Relaxed structures: CrPd4

In CrPd4, a fraction x of the Pd atoms was replaced by Pt. Every composition used one cell of 10 atoms with 8 of these sites, and the atoms and the lattice relaxed.

CrPd4 (I4/m), spin-polarized, not the ground state, relaxed in r2SCAN (our DFT code):
{"group": "I4/m", "cell": {"a": 6.153, "c": 3.918}, "sites": [["Cr", "2a", 0, 0, 0], ["Pd", "8h", 0.0997, 0.2984, 0.5]]}

CrPd4 (I4/m), spin-polarized, not the ground state, relaxed in PBEsol (our DFT code):
{"group": "I4/m", "cell": {"a": 6.089, "c": 3.855}, "sites": [["Cr", "2a", 0, 0, 0], ["Pd", "8h", 0.1002, 0.2976, 0.5]]}

CrPd4 (I4/m), spin-polarized, not the ground state, relaxed in LDA (VASP):
{"group": "I4/m", "cell": {"a": 6.028, "c": 3.791}, "sites": [["Cr", "2a", 0, 0, 0], ["Pd", "8h", 0.1009, 0.2967, 0.5]]}

CrPd4 (I4/m), spin-polarized, not the ground state, relaxed in mBEEF (VASP):
{"group": "I4/m", "cell": {"a": 6.139, "c": 3.887}, "sites": [["Cr", "2a", 0, 0, 0], ["Pd", "8h", 0.0983, 0.2978, 0.5]]}

CrPd4 (I4/m), spin-polarized, not the ground state, relaxed in HSE06 (our DFT code):
{"group": "I4/m", "cell": {"a": 6.133, "c": 4.007}, "sites": [["Cr", "2a", 0, 0, 0], ["Pd", "8h", 0.1059, 0.3035, 0.5]]}

CrPd3Pt (Cm), spin-polarized, relaxed in r2SCAN (our DFT code):
{"group": "Cm", "cell": {"a": 8.658, "b": 3.922, "c": 6.134, "beta": 134.46}, "sites": [["Cr", "2a", 0.4984, 0.5, 0.9952], ["Pd", "2a", 0.2001, 0, 0.6003], ["Pd", "2a", 0.3007, 0.5, 0.4008], ["Pd", "2a", 0.4006, 0, 0.1993], ["Pt", "2a", 0.1002, 0.5, 0.8045]]}

CrPd3Pt (Cm), spin-polarized, relaxed in PBEsol (our DFT code):
{"group": "Cm", "cell": {"a": 8.578, "b": 3.858, "c": 6.077, "beta": 134.61}, "sites": [["Cr", "2a", 0.4984, 0.5, 0.9946], ["Pd", "2a", 0.2014, 0, 0.601], ["Pd", "2a", 0.2988, 0.5, 0.3998], ["Pd", "2a", 0.4002, 0, 0.1983], ["Pt", "2a", 0.1012, 0.5, 0.8062]]}

Cr2Pd3Pt5 (Pm), spin-polarized, not the ground state, relaxed in PBEsol (our DFT code):
{"group": "Pm", "cell": {"a": 6.099, "b": 3.857, "c": 6.106, "beta": 90.09}, "sites": [["Cr", "1a", 0.0008, 0, 0.0063], ["Cr", "1b", 0.4974, 0.5, 0.5017], ["Pd", "1a", 0.6024, 0, 0.201], ["Pd", "1a", 0.7973, 0, 0.6004], ["Pd", "1b", 0.0993, 0.5, 0.7014], ["Pt", "1a", 0.2052, 0, 0.3986], ["Pt", "1a", 0.3986, 0, 0.7958], ["Pt", "1b", 0.2973, 0.5, 0.0998], ["Pt", "1b", 0.7032, 0.5, 0.8983], ["Pt", "1b", 0.8986, 0.5, 0.2969]]}

Cr2Pd3Pt5 (Pm), spin-polarized, not the ground state, relaxed in LDA (VASP) (doubtful):
{"group": "Pm", "cell": {"a": 6.044, "b": 3.784, "c": 6.059, "beta": 90.05}, "sites": [["Cr", "1a", 0.0011, 0, 0.0077], ["Cr", "1b", 0.4978, 0.5, 0.5033], ["Pd", "1a", 0.6028, 0, 0.2037], ["Pd", "1a", 0.7952, 0, 0.6004], ["Pd", "1b", 0.0998, 0.5, 0.7037], ["Pt", "1a", 0.2086, 0, 0.3974], ["Pt", "1a", 0.398, 0, 0.792], ["Pt", "1b", 0.2935, 0.5, 0.0993], ["Pt", "1b", 0.7066, 0.5, 0.8971], ["Pt", "1b", 0.8966, 0.5, 0.2951]]}

Cr2Pd3Pt5 (Pm), spin-polarized, not the ground state, relaxed in mBEEF (VASP):
{"group": "Pm", "cell": {"a": 6.087, "b": 3.886, "c": 6.112, "beta": 90.27}, "sites": [["Cr", "1a", 0.9949, 0, 0.9997], ["Cr", "1b", 0.4993, 0.5, 0.502], ["Pd", "1a", 0.4003, 0, 0.2015], ["Pd", "1a", 0.8001, 0, 0.3991], ["Pd", "1b", 0.2989, 0.5, 0.9012], ["Pt", "1a", 0.2016, 0, 0.5992], ["Pt", "1a", 0.5998, 0, 0.7985], ["Pt", "1b", 0.1009, 0.5, 0.3021], ["Pt", "1b", 0.7044, 0.5, 0.0968], ["Pt", "1b", 0.8997, 0.5, 0.6999]]}

CrPdPt3 (Cm), spin-polarized, relaxed in r2SCAN (our DFT code):
{"group": "Cm", "cell": {"a": 8.714, "b": 3.926, "c": 6.166, "beta": 134.86}, "sites": [["Cr", "2a", 0.498, 0.5, 0.9979], ["Pd", "2a", 0.3017, 0.5, 0.4028], ["Pt", "2a", 0.1005, 0.5, 0.8037], ["Pt", "2a", 0.1995, 0, 0.5986], ["Pt", "2a", 0.4003, 0, 0.197]]}

CrPdPt3 (Cm), spin-polarized, relaxed in PBEsol (our DFT code):
{"group": "Cm", "cell": {"a": 8.627, "b": 3.838, "c": 6.096, "beta": 134.91}, "sites": [["Cr", "2a", 0.4961, 0.5, 0.9973], ["Pd", "2a", 0.2984, 0.5, 0.3999], ["Pt", "2a", 0.1023, 0.5, 0.8078], ["Pt", "2a", 0.2039, 0, 0.6012], ["Pt", "2a", 0.3991, 0, 0.1937]]}

CrPt4 (I4/m), spin-polarized, relaxed in HSE06 (our DFT code):
{"group": "I4/m", "cell": {"a": 6.203, "c": 3.937}, "sites": [["Cr", "2a", 0, 0, 0], ["Pt", "8h", 0.1077, 0.3044, 0.5]]}
